Relaxed structures: Fm-3m MgO(100) on Fd-3m ZnRh2O4(110)

6 cells of MgO(100) on 1 of ZnRh2O4(110), with [011] along [1-10]; the film is strained by +1.6% and −4.2% in the plane and +0.8% along its normal. The learned potential PET-MAD placed the film on the substrate, for up to three pairs of terminations. DFT then relaxed up to 6 Å on each side of the interface, with the rest of the substrate held and the rest of the film rigid, and the same atoms of each slab alone.

The interface (54 Mg, 118 O, 32 Rh and 16 Zn atoms), relaxed in r2SCAN+rVV10:
220
Lattice="6.0143 0 0 0 8.5055 0 0 0 56" pbc="T T F"
Rh 6.014 3.13 6.6
O 0.002 1.215 6.811
O 3.007 1.213 6.917
Rh 1.532 1.063 8.113
Rh 4.483 1.061 8.113
O 1.361 3.161 8.14
O 4.654 3.16 8.139
O 1.627 7.588 8.256
O 4.389 7.587 8.256
Zn 3.008 4.035 8.516
Zn 0.002 6.809 8.691
O 3.008 0.99 9.568
O 0.003 1.149 9.553
Rh 0.001 3.187 9.668
Rh 3.008 7.467 9.68
O 6.013 5.239 9.828
O 3.007 5.412 9.825
Zn 0.002 0.042 11.191
Zn 3.008 2.091 11.198
O 1.38 3.263 11.178
O 4.635 3.265 11.179
Rh 1.502 5.316 11.212
Rh 4.512 5.318 11.212
O 1.606 7.358 11.206
O 4.408 7.358 11.208
O 0 5.234 12.584
O 3.007 5.398 12.584
Rh 0 3.19 12.7
Rh 3.007 7.442 12.7
O 3.007 0.981 12.816
O 0 1.145 12.816
Rh 1.504 1.063 14.204
Rh 4.511 1.063 14.204
O 1.388 3.107 14.204
O 4.627 3.107 14.204
Zn 3.007 4.253 14.204
Zn 0 6.379 14.204
O 1.62 7.524 14.204
O 4.395 7.524 14.204
O 3.007 0.981 15.591
O 0 1.145 15.591
Rh 0 3.19 15.707
Rh 3.007 7.442 15.707
O 0 5.234 15.823
O 3.007 5.398 15.823
Zn 0 0 17.211
Zn 3.007 2.126 17.211
O 1.388 3.272 17.211
O 4.627 3.272 17.211
Rh 1.504 5.316 17.211
Rh 4.511 5.316 17.211
O 1.62 7.36 17.211
O 4.395 7.36 17.211
O 0 5.234 18.598
O 3.007 5.398 18.598
Rh 0 3.19 18.714
Rh 3.007 7.442 18.714
O 3.007 0.981 18.83
O 0 1.145 18.83
Rh 1.504 1.063 20.218
Rh 4.511 1.063 20.218
O 1.388 3.107 20.218
O 4.627 3.107 20.218
Zn 3.007 4.253 20.218
Zn 0 6.379 20.218
O 1.62 7.524 20.218
O 4.395 7.524 20.218
O 3.007 0.981 21.605
O 0 1.145 21.605
Rh 0 3.19 21.721
Rh 3.007 7.442 21.721
O 0 5.234 21.837
O 3.007 5.398 21.837
Zn 0 0 23.225
Zn 3.007 2.126 23.225
O 1.388 3.272 23.225
O 4.627 3.272 23.225
Rh 1.504 5.316 23.225
Rh 4.511 5.316 23.225
O 1.62 7.36 23.225
O 4.395 7.36 23.225
O 0 5.234 24.613
O 3.007 5.398 24.613
Rh 0 3.19 24.729
Rh 3.007 7.442 24.729
O 3.007 0.981 24.845
O 0 1.145 24.845
Rh 1.506 1.066 26.224
Rh 4.508 1.066 26.224
O 1.381 3.105 26.234
O 4.634 3.105 26.234
Zn 0 6.346 26.227
O 1.611 7.522 26.226
O 4.404 7.522 26.226
Zn 3.007 4.241 26.261
O 3.007 0.957 27.588
O 0 1.15 27.61
Rh 3.007 7.42 27.719
Rh 0 3.194 27.783
O 0 5.24 27.841
O 3.007 5.393 27.849
Zn 0 8.218 28.872
O 1.458 3.313 29.077
O 4.556 3.313 29.077
O 1.643 7.363 29.225
O 4.37 7.363 29.225
Zn 3.007 2.054 29.297
Rh 1.518 5.253 29.29
Rh 4.496 5.253 29.29
O 0 5.411 30.495
Rh 3.007 8.158 30.547
O 3.007 5.176 30.552
O 1.559 8.408 32.14
O 4.454 8.408 32.141
Mg 6.014 6.862 32.288
Mg 6.014 1.367 32.412
Mg 3.006 4.198 32.382
Mg 6.014 4.197 32.407
Mg 3.006 1.418 32.496
O 1.494 2.748 32.468
O 4.519 2.748 32.468
Mg 3.006 6.824 32.648
O 1.489 5.575 32.691
O 4.524 5.575 32.691
O 6.014 1.28 34.534
O 3.006 1.287 34.569
Mg 1.499 2.755 34.586
Mg 4.514 2.755 34.586
O 6.014 7.03 34.639
O 3.006 4.133 34.676
O 6.014 4.122 34.689
Mg 1.477 5.543 34.663
Mg 4.535 5.543 34.663
O 3.006 7.023 34.66
Mg 1.493 8.394 34.673
Mg 4.52 8.394 34.673
O 1.501 2.709 36.749
O 4.511 2.709 36.749
Mg 3.006 4.136 36.743
Mg 3.006 1.317 36.753
Mg 6.013 1.317 36.758
Mg 6.013 4.133 36.755
O 1.501 5.567 36.767
O 4.512 5.567 36.767
Mg 3.006 6.976 36.765
Mg 6.013 6.979 36.762
O 1.502 8.407 36.755
O 4.511 8.407 36.755
O 3.006 1.306 38.872
O 6.013 1.306 38.872
Mg 1.503 2.724 38.872
Mg 4.51 2.724 38.872
O 3.006 4.141 38.872
O 6.013 4.141 38.872
Mg 1.503 5.559 38.872
Mg 4.51 5.559 38.872
O 3.006 6.976 38.872
O 6.013 6.976 38.872
Mg 1.503 8.394 38.872
Mg 4.51 8.394 38.872
Mg 3.006 1.306 40.982
Mg 6.013 1.306 40.982
O 1.503 2.724 40.982
O 4.51 2.724 40.982
Mg 3.006 4.141 40.982
Mg 6.013 4.141 40.982
O 1.503 5.559 40.982
O 4.51 5.559 40.982
Mg 3.006 6.976 40.982
Mg 6.013 6.976 40.982
O 1.503 8.394 40.982
O 4.51 8.394 40.982
O 3.006 1.306 43.091
O 6.013 1.306 43.091
Mg 1.503 2.724 43.091
Mg 4.51 2.724 43.091
O 3.006 4.141 43.091
O 6.013 4.141 43.091
Mg 1.503 5.559 43.091
Mg 4.51 5.559 43.091
O 3.006 6.976 43.091
O 6.013 6.976 43.091
Mg 1.503 8.394 43.091
Mg 4.51 8.394 43.091
Mg 3.004 1.306 45.204
Mg 6.011 1.306 45.204
O 1.501 2.723 45.186
O 4.508 2.723 45.186
Mg 3.004 4.141 45.204
Mg 6.011 4.141 45.204
O 1.501 5.559 45.186
O 4.508 5.559 45.186
Mg 3.004 6.976 45.204
Mg 6.011 6.976 45.204
O 1.501 8.394 45.186
O 4.508 8.394 45.186
O 3.004 1.306 47.291
O 6.011 1.306 47.291
Mg 1.5 2.723 47.309
Mg 4.507 2.723 47.309
O 3.004 4.141 47.291
O 6.011 4.141 47.291
Mg 1.5 5.559 47.309
Mg 4.507 5.559 47.309
O 3.004 6.976 47.291
O 6.011 6.976 47.291
Mg 1.5 8.394 47.309
Mg 4.507 8.394 47.309
Mg 3.003 1.306 49.41
Mg 6.011 1.306 49.41
O 1.501 2.724 49.423
O 4.508 2.724 49.423
Mg 3.003 4.141 49.41
Mg 6.011 4.141 49.41
O 1.501 5.559 49.423
O 4.508 5.559 49.423
Mg 3.003 6.976 49.41
Mg 6.011 6.976 49.41
O 1.501 8.394 49.423
O 4.508 8.394 49.423

The strained slab of Fm-3m MgO(100) alone (54 Mg and 54 O atoms), relaxed in r2SCAN+rVV10:
108
Lattice="6.0143 0 0 0 8.5055 0 0 0 30.24" pbc="T T F"
O 1.504 2.68 6.643
O 4.511 2.68 6.643
O 1.504 5.515 6.643
O 4.511 5.515 6.643
O 1.504 8.35 6.643
O 4.511 8.35 6.643
Mg 0 1.262 6.682
Mg 3.007 1.262 6.682
Mg 0 4.098 6.682
Mg 3.007 4.098 6.682
Mg 0 6.933 6.682
Mg 3.007 6.933 6.682
O 0 1.262 8.784
O 3.007 1.262 8.784
Mg 1.504 2.68 8.777
Mg 4.511 2.68 8.777
O 0 4.098 8.784
O 3.007 4.098 8.784
Mg 1.504 5.515 8.777
Mg 4.511 5.515 8.777
O 0 6.933 8.784
O 3.007 6.933 8.784
Mg 1.504 8.35 8.777
Mg 4.511 8.35 8.777
Mg 0 1.262 10.896
Mg 3.008 1.262 10.896
O 1.504 2.68 10.896
O 4.511 2.68 10.896
Mg 0 4.098 10.896
Mg 3.008 4.098 10.896
O 1.504 5.515 10.896
O 4.511 5.515 10.896
Mg 0 6.933 10.896
Mg 3.008 6.933 10.896
O 1.504 8.35 10.896
O 4.511 8.35 10.896
O 0.001 1.262 13.01
O 3.008 1.262 13.01
Mg 1.504 2.68 13.01
Mg 4.511 2.68 13.01
O 0.001 4.098 13.01
O 3.008 4.098 13.01
Mg 1.504 5.515 13.01
Mg 4.511 5.515 13.01
O 0.001 6.933 13.01
O 3.008 6.933 13.01
Mg 1.504 8.35 13.01
Mg 4.511 8.35 13.01
Mg 0.001 1.262 15.12
Mg 3.008 1.262 15.12
O 1.504 2.68 15.12
O 4.511 2.68 15.12
Mg 0.001 4.098 15.12
Mg 3.008 4.098 15.12
O 1.504 5.515 15.12
O 4.511 5.515 15.12
Mg 0.001 6.933 15.12
Mg 3.008 6.933 15.12
O 1.504 8.35 15.12
O 4.511 8.35 15.12
O 0.001 1.262 17.23
O 3.008 1.262 17.23
Mg 1.504 2.68 17.23
Mg 4.511 2.68 17.23
O 0.001 4.098 17.23
O 3.008 4.098 17.23
Mg 1.504 5.515 17.23
Mg 4.511 5.515 17.23
O 0.001 6.933 17.23
O 3.008 6.933 17.23
Mg 1.504 8.35 17.23
Mg 4.511 8.35 17.23
Mg 3.006 1.262 19.342
Mg 6.013 1.262 19.342
O 1.503 2.68 19.324
O 4.51 2.68 19.324
Mg 3.006 4.097 19.342
Mg 6.013 4.097 19.342
O 1.503 5.515 19.324
O 4.51 5.515 19.324
Mg 3.006 6.933 19.342
Mg 6.013 6.933 19.342
O 1.503 8.35 19.324
O 4.51 8.35 19.324
O 3.005 1.262 21.429
O 6.012 1.262 21.429
Mg 1.501 2.68 21.448
Mg 4.509 2.68 21.448
O 3.005 4.097 21.429
O 6.012 4.097 21.429
Mg 1.501 5.515 21.448
Mg 4.509 5.515 21.448
O 3.005 6.933 21.429
O 6.012 6.933 21.429
Mg 1.501 8.35 21.448
Mg 4.509 8.35 21.448
Mg 3.005 1.262 23.548
Mg 6.012 1.262 23.548
Mg 3.005 4.098 23.548
Mg 6.012 4.098 23.548
Mg 3.005 6.933 23.548
Mg 6.012 6.933 23.548
O 1.502 2.68 23.562
O 4.509 2.68 23.562
O 1.502 5.515 23.562
O 4.509 5.515 23.562
O 1.502 8.351 23.562
O 4.509 8.351 23.562

The interface (54 Mg, 118 O, 32 Rh and 16 Zn atoms), relaxed in r2SCAN+rVV10:
220
Lattice="6.0143 0 0 0 8.5055 0 0 0 56" pbc="T T F"
O 6.001 5.27 6.576
Rh 0 3.436 6.738
O 0.004 1.305 6.872
Zn 0.004 6.482 8.04
Rh 1.523 1.046 8.134
Rh 4.495 1.043 8.134
O 1.389 3.115 8.13
O 4.625 3.114 8.13
O 1.591 7.599 8.227
O 4.428 7.6 8.228
Zn 3.007 4.084 8.454
O 3.01 0.962 9.543
O 6.012 1.179 9.555
Rh 3.009 7.446 9.606
Rh 0.001 3.191 9.661
O 6.014 5.229 9.775
O 3.007 5.417 9.776
O 1.388 3.271 11.142
O 4.628 3.273 11.142
Zn 0 8.476 11.143
Zn 3.01 2.094 11.165
Rh 1.497 5.324 11.156
Rh 4.517 5.325 11.156
O 1.62 7.358 11.155
O 4.393 7.358 11.157
O 0 5.234 12.537
O 3.007 5.398 12.537
Rh 0 3.19 12.653
Rh 3.007 7.442 12.653
O 3.007 0.981 12.769
O 0 1.145 12.769
Rh 1.504 1.063 14.157
Rh 4.511 1.063 14.157
O 1.388 3.107 14.157
O 4.627 3.107 14.157
Zn 3.007 4.253 14.157
Zn 0 6.379 14.157
O 1.62 7.524 14.157
O 4.395 7.524 14.157
O 3.007 0.981 15.544
O 0 1.145 15.544
Rh 0 3.19 15.661
Rh 3.007 7.442 15.661
O 0 5.234 15.777
O 3.007 5.398 15.777
Zn 0 0 17.164
Zn 3.007 2.126 17.164
O 1.388 3.272 17.164
O 4.627 3.272 17.164
Rh 1.504 5.316 17.164
Rh 4.511 5.316 17.164
O 1.62 7.36 17.164
O 4.395 7.36 17.164
O 0 5.234 18.552
O 3.007 5.398 18.552
Rh 0 3.19 18.668
Rh 3.007 7.442 18.668
O 3.007 0.981 18.784
O 0 1.145 18.784
Rh 1.504 1.063 20.171
Rh 4.511 1.063 20.171
O 1.388 3.107 20.171
O 4.627 3.107 20.171
Zn 3.007 4.253 20.171
Zn 0 6.379 20.171
O 1.62 7.524 20.171
O 4.395 7.524 20.171
O 3.007 0.981 21.559
O 0 1.145 21.559
Rh 0 3.19 21.675
Rh 3.007 7.442 21.675
O 0 5.234 21.791
O 3.007 5.398 21.791
Zn 0 0 23.178
Zn 3.007 2.126 23.178
O 1.388 3.272 23.178
O 4.627 3.272 23.178
Rh 1.504 5.316 23.178
Rh 4.511 5.316 23.178
O 1.62 7.36 23.178
O 4.395 7.36 23.178
O 0 5.234 24.566
O 3.007 5.398 24.566
Rh 0 3.19 24.682
Rh 3.007 7.442 24.682
O 3.007 0.981 24.798
O 0 1.145 24.798
Rh 1.506 1.068 26.172
Rh 4.508 1.068 26.172
O 1.387 3.109 26.185
O 4.627 3.109 26.185
Zn 3.007 4.235 26.199
Zn 0 6.352 26.178
O 1.609 7.523 26.182
O 4.405 7.523 26.182
O 3.007 0.975 27.52
O 0 1.142 27.557
Rh 0 3.175 27.743
Rh 3.007 7.459 27.68
O 0 5.197 27.8
O 3.007 5.449 27.816
Zn 0 8.301 28.902
O 1.403 3.324 29.11
O 4.611 3.324 29.11
Zn 3.007 2.17 29.154
Rh 1.489 5.269 29.198
Rh 4.525 5.269 29.198
O 1.629 7.367 29.184
O 4.385 7.367 29.185
O 3.007 5.449 30.532
O 3.005 0.982 30.586
Rh 3.006 7.547 30.656
O 1.552 7.659 32.313
O 4.459 7.659 32.314
Mg 6.012 6.21 32.544
Mg 6.013 0.651 32.559
Mg 3.005 0.76 32.561
Mg 3.005 3.43 32.574
Mg 3.005 6.078 32.647
O 1.465 2.044 32.703
O 4.546 2.044 32.703
Mg 6.013 3.424 32.669
O 1.46 4.817 32.705
O 4.551 4.817 32.705
O 6.013 0.547 34.685
O 3.005 0.57 34.704
Mg 1.499 2.018 34.737
Mg 4.512 2.018 34.737
Mg 1.488 4.827 34.749
Mg 4.522 4.827 34.75
O 3.005 6.274 34.715
O 6.013 6.301 34.694
Mg 1.514 7.679 34.736
Mg 4.496 7.679 34.736
O 3.005 3.429 34.775
O 6.013 3.423 34.814
Mg 6.012 0.586 36.85
O 1.503 7.677 36.846
O 4.507 7.677 36.846
Mg 3.005 0.59 36.853
O 1.501 1.994 36.857
O 4.509 1.994 36.857
Mg 3.005 3.424 36.85
Mg 6.012 3.422 36.863
O 1.501 4.853 36.86
O 4.51 4.853 36.86
Mg 3.005 6.258 36.856
Mg 6.012 6.264 36.852
O 3.005 0.589 38.969
O 6.012 0.589 38.969
Mg 1.502 2.006 38.969
Mg 4.509 2.006 38.969
O 3.005 3.424 38.969
O 6.012 3.424 38.969
Mg 1.502 4.842 38.969
Mg 4.509 4.842 38.969
O 3.005 6.259 38.969
O 6.012 6.259 38.969
Mg 1.502 7.677 38.969
Mg 4.509 7.677 38.969
Mg 3.005 0.589 41.079
Mg 6.012 0.589 41.079
O 1.502 2.006 41.079
O 4.509 2.006 41.079
Mg 3.005 3.424 41.079
Mg 6.012 3.424 41.079
O 1.502 4.842 41.079
O 4.509 4.842 41.079
Mg 3.005 6.259 41.079
Mg 6.012 6.259 41.079
O 1.502 7.677 41.079
O 4.509 7.677 41.079
O 3.005 0.589 43.189
O 6.012 0.589 43.189
Mg 1.502 2.006 43.189
Mg 4.509 2.006 43.189
O 3.005 3.424 43.189
O 6.012 3.424 43.189
Mg 1.502 4.842 43.189
Mg 4.509 4.842 43.189
O 3.005 6.259 43.189
O 6.012 6.259 43.189
Mg 1.502 7.677 43.189
Mg 4.509 7.677 43.189
Mg 3.003 0.589 45.301
Mg 6.01 0.589 45.301
O 1.5 2.006 45.283
O 4.507 2.006 45.283
Mg 3.003 3.424 45.301
Mg 6.01 3.424 45.301
O 1.5 4.842 45.283
O 4.507 4.842 45.283
Mg 3.003 6.259 45.301
Mg 6.01 6.259 45.301
O 1.5 7.677 45.283
O 4.507 7.677 45.283
O 3.003 0.589 47.388
O 6.01 0.589 47.388
Mg 1.499 2.006 47.406
Mg 4.506 2.006 47.406
O 3.003 3.424 47.388
O 6.01 3.424 47.388
Mg 1.499 4.842 47.406
Mg 4.506 4.842 47.406
O 3.003 6.259 47.388
O 6.01 6.259 47.388
Mg 1.499 7.677 47.406
Mg 4.506 7.677 47.406
Mg 3.002 0.589 49.507
Mg 6.01 0.589 49.507
O 1.5 2.007 49.52
O 4.507 2.007 49.52
Mg 3.002 3.424 49.507
Mg 6.01 3.424 49.507
O 1.5 4.842 49.52
O 4.507 4.842 49.52
Mg 3.002 6.26 49.507
Mg 6.01 6.26 49.507
O 1.5 7.677 49.52
O 4.507 7.677 49.52

The interface (54 Mg, 118 O, 32 Rh and 16 Zn atoms), relaxed in r2SCAN+rVV10:
220
Lattice="6.0143 0 0 0 8.5055 0 0 0 56" pbc="T T F"
O 1.12 3.341 6.591
O 1.909 7.204 6.684
Rh 1.469 5.368 6.769
Zn 2.135 1.981 7.159
O 5.998 5.281 8.029
O 2.953 5.316 8.053
Rh 5.927 3.287 8.206
Rh 3.035 7.325 8.192
O 3.023 0.884 8.299
O 0.001 1.239 8.341
Zn 0.025 6.369 9.648
Rh 1.486 1.058 9.715
Rh 4.524 1.067 9.701
O 1.301 3.102 9.654
O 4.57 3.123 9.739
Zn 2.966 4.286 9.691
O 1.689 7.536 9.684
O 4.446 7.528 9.73
O 3.019 0.962 11.106
O 5.997 1.158 11.081
Rh 5.993 3.196 11.209
Rh 3.029 7.439 11.206
O 0.002 5.237 11.315
O 3.004 5.393 11.323
Zn 0 0 12.705
Zn 3.007 2.126 12.705
O 1.388 3.272 12.705
O 4.627 3.272 12.705
Rh 1.504 5.316 12.705
Rh 4.511 5.316 12.705
O 1.62 7.36 12.705
O 4.395 7.36 12.705
O 0 5.234 14.093
O 3.007 5.398 14.093
Rh 0 3.19 14.209
Rh 3.007 7.442 14.209
O 3.007 0.981 14.325
O 0 1.145 14.325
Rh 1.504 1.063 15.712
Rh 4.511 1.063 15.712
O 1.388 3.107 15.712
O 4.627 3.107 15.712
Zn 3.007 4.253 15.712
Zn 0 6.379 15.712
O 1.62 7.524 15.712
O 4.395 7.524 15.712
O 3.007 0.981 17.1
O 0 1.145 17.1
Rh 0 3.19 17.216
Rh 3.007 7.442 17.216
O 0 5.234 17.332
O 3.007 5.398 17.332
Zn 0 0 18.719
Zn 3.007 2.126 18.719
O 1.388 3.272 18.719
O 4.627 3.272 18.719
Rh 1.504 5.316 18.719
Rh 4.511 5.316 18.719
O 1.62 7.36 18.719
O 4.395 7.36 18.719
O 0 5.234 20.107
O 3.007 5.398 20.107
Rh 0 3.19 20.223
Rh 3.007 7.442 20.223
O 3.007 0.981 20.339
O 0 1.145 20.339
Rh 1.504 1.063 21.727
Rh 4.511 1.063 21.727
O 1.388 3.107 21.727
O 4.627 3.107 21.727
Zn 3.007 4.253 21.727
Zn 0 6.379 21.727
O 1.62 7.524 21.727
O 4.395 7.524 21.727
O 3.007 0.981 23.114
O 0 1.145 23.114
Rh 0 3.19 23.23
Rh 3.007 7.442 23.23
O 0 5.234 23.346
O 3.007 5.398 23.346
Zn 0 0 24.734
Zn 3.007 2.126 24.734
O 1.388 3.272 24.734
O 4.627 3.272 24.734
Rh 1.504 5.316 24.734
Rh 4.511 5.316 24.734
O 1.62 7.36 24.734
O 4.395 7.36 24.734
O 0.008 5.228 26.09
O 3.012 5.403 26.122
Rh 0.021 3.199 26.238
O 3.052 0.982 26.339
O 0.022 1.178 26.335
Rh 3.027 7.447 26.252
Zn 6.012 6.418 27.649
O 4.506 7.605 27.573
Rh 1.541 1.088 27.718
O 1.459 3.125 27.703
Rh 4.547 1.059 27.753
O 4.688 3.123 27.765
Zn 3.037 4.307 27.785
O 1.626 7.553 27.764
O 3.019 0.844 28.987
O 0.068 1.187 29.12
Rh 0 3.302 29.22
O 5.91 5.274 29.189
O 3.003 5.488 29.352
Rh 2.849 7.447 29.435
Zn 0.421 8.12 30.294
O 4.649 3.496 30.569
Rh 4.521 5.429 30.556
O 4.599 7.443 30.551
O 0.185 5.524 32.403
O 3.268 5.52 32.426
O 0.314 8.405 32.442
Mg 4.732 1.314 32.533
Mg 1.812 6.97 32.488
Mg 4.786 3.971 32.621
Mg 1.761 4.085 32.56
Mg 4.737 7.064 32.574
Mg 1.803 1.3 32.665
O 0.309 2.66 32.662
O 3.232 2.688 32.713
O 3.246 8.413 32.714
O 4.796 1.274 34.731
Mg 0.274 2.691 34.724
Mg 3.266 2.692 34.733
O 1.762 4.149 34.697
O 4.777 4.128 34.706
Mg 0.254 5.536 34.679
Mg 3.275 5.536 34.69
O 1.752 6.934 34.656
O 4.787 6.951 34.675
Mg 0.272 8.375 34.722
Mg 3.269 8.38 34.721
O 1.754 1.271 34.773
Mg 1.769 1.282 36.838
Mg 4.782 1.283 36.826
O 0.268 2.708 36.836
O 3.275 2.706 36.83
Mg 1.768 4.126 36.822
Mg 4.78 4.122 36.825
O 0.265 5.54 36.821
O 3.275 5.541 36.814
Mg 1.768 6.949 36.821
Mg 4.78 6.952 36.826
O 0.268 8.361 36.832
O 3.275 8.363 36.827
O 1.774 1.285 38.942
O 4.781 1.285 38.942
Mg 0.27 2.703 38.942
Mg 3.277 2.703 38.942
O 1.774 4.12 38.942
O 4.781 4.12 38.942
Mg 0.27 5.538 38.942
Mg 3.277 5.538 38.942
O 1.774 6.955 38.942
O 4.781 6.955 38.942
Mg 0.27 8.373 38.942
Mg 3.277 8.373 38.942
Mg 1.774 1.285 41.051
Mg 4.781 1.285 41.051
O 0.27 2.703 41.051
O 3.277 2.703 41.051
Mg 1.774 4.12 41.051
Mg 4.781 4.12 41.051
O 0.27 5.538 41.051
O 3.277 5.538 41.051
Mg 1.774 6.955 41.051
Mg 4.781 6.955 41.051
O 0.27 8.373 41.051
O 3.277 8.373 41.051
O 1.774 1.285 43.161
O 4.781 1.285 43.161
Mg 0.27 2.703 43.161
Mg 3.277 2.703 43.161
O 1.774 4.12 43.161
O 4.781 4.12 43.161
Mg 0.27 5.538 43.161
Mg 3.277 5.538 43.161
O 1.774 6.955 43.161
O 4.781 6.955 43.161
Mg 0.27 8.373 43.161
Mg 3.277 8.373 43.161
Mg 1.772 1.285 45.273
Mg 4.779 1.285 45.273
O 0.269 2.702 45.255
O 3.276 2.702 45.255
Mg 1.772 4.12 45.273
Mg 4.779 4.12 45.273
O 0.269 5.538 45.255
O 3.276 5.538 45.255
Mg 1.772 6.955 45.273
Mg 4.779 6.955 45.273
O 0.269 8.373 45.255
O 3.276 8.373 45.255
O 1.771 1.285 47.361
O 4.778 1.285 47.361
Mg 0.267 2.702 47.379
Mg 3.275 2.702 47.379
O 1.771 4.12 47.361
O 4.778 4.12 47.361
Mg 0.267 5.538 47.379
Mg 3.275 5.538 47.379
O 1.771 6.955 47.361
O 4.778 6.955 47.361
Mg 0.267 8.373 47.379
Mg 3.275 8.373 47.379
Mg 1.771 1.285 49.48
Mg 4.778 1.285 49.48
O 0.268 2.703 49.493
O 3.275 2.703 49.493
Mg 1.771 4.12 49.48
Mg 4.778 4.12 49.48
O 0.268 5.538 49.493
O 3.275 5.538 49.493
Mg 1.771 6.955 49.48
Mg 4.778 6.955 49.48
O 0.268 8.373 49.493
O 3.275 8.373 49.493
